Relaxed structures: In0.1875Ga0.8125Sb/Al0.25Ga0.75Sb on GaSb(001)

Each layer is strained to the substrate's lattice, and an alloy is one quasirandom cell.

A superlattice of the two layers (Al7Ga37In4Sb48), relaxed in r2SCAN:
96
Lattice="8.6394 0 0 0 8.6394 0 0 0 37.2116" pbc="T T T"
Ga 4.326 0.001 0.775
In 8.634 0.001 0.825
Ga 4.325 4.319 0.782
Ga 8.634 4.319 0.817
Sb 2.187 4.319 2.335
Sb 6.454 4.32 2.343
Sb 2.275 0.001 2.413
Sb 6.365 0 2.423
Ga 2.225 2.179 3.904
Ga 6.42 2.18 3.91
Ga 2.224 6.46 3.904
Ga 6.42 6.46 3.909
Sb 0.004 2.16 5.326
Sb 0.004 6.48 5.325
Sb 4.321 2.173 5.534
Sb 4.321 6.466 5.534
In 0.002 0 7.065
Ga 4.321 0 7.078
In 0.003 4.32 7.064
Ga 4.321 4.32 7.074
Sb 2.248 0 8.716
Sb 6.395 0 8.715
Sb 2.262 4.32 8.694
Sb 6.381 4.32 8.693
Ga 2.215 2.174 10.231
Ga 6.428 2.174 10.231
Ga 2.215 6.466 10.231
Ga 6.428 6.465 10.231
Sb 0.002 2.242 11.682
Sb 0.002 6.397 11.682
Sb 4.321 2.156 11.838
Sb 4.321 6.483 11.838
In 0.002 0 13.325
Ga 0.002 4.32 13.309
Ga 4.319 0 13.378
Ga 4.319 4.32 13.359
Sb 2.152 4.32 14.878
Sb 6.488 4.32 14.873
Sb 2.235 0 14.978
Sb 6.406 0 14.973
Ga 6.465 2.188 16.448
Ga 6.465 6.452 16.449
Ga 2.174 2.188 16.456
Ga 2.174 6.452 16.457
Sb 4.323 2.186 18.002
Sb 8.635 2.173 17.967
Sb 4.324 6.454 18.003
Sb 8.635 6.467 17.968
Ga 4.326 0 19.509
Al 8.635 0.001 19.504
Ga 8.634 4.319 19.512
Ga 4.325 4.319 19.553
Sb 2.166 0 21.042
Sb 6.473 0.001 21.061
Sb 2.15 4.32 21.055
Sb 6.488 4.318 21.072
Al 2.16 2.157 22.596
Ga 6.479 2.158 22.606
Al 2.159 6.482 22.595
Ga 6.479 6.481 22.599
Sb 4.326 2.161 24.141
Sb 8.633 2.157 24.142
Sb 4.329 6.479 24.136
Sb 8.63 6.482 24.137
Ga 4.326 4.323 25.67
Ga 8.632 4.323 25.671
Ga 4.327 8.637 25.671
Ga 8.632 8.636 25.672
Sb 6.481 0 27.208
Sb 2.162 4.327 27.195
Sb 6.477 4.319 27.209
Sb 2.158 8.632 27.194
Al 2.157 2.159 28.738
Ga 6.478 2.159 28.739
Ga 2.159 6.48 28.734
Ga 6.479 6.48 28.737
Sb 4.328 2.15 30.277
Sb 8.628 2.164 30.28
Sb 4.321 6.489 30.268
Sb 8.636 6.475 30.271
Ga 4.327 4.322 31.78
Ga 8.633 4.322 31.812
Ga 4.327 8.637 31.826
Al 8.631 8.637 31.825
Sb 2.178 4.32 33.314
Sb 6.46 4.323 33.335
Sb 2.164 0 33.362
Sb 6.473 8.635 33.385
Al 2.173 2.18 34.886
Ga 6.458 2.182 34.893
Al 2.173 6.459 34.887
Ga 6.458 6.457 34.9
Sb 8.63 2.247 36.398
Sb 8.631 6.393 36.4
Sb 4.324 2.165 36.456
Sb 4.322 6.475 36.459
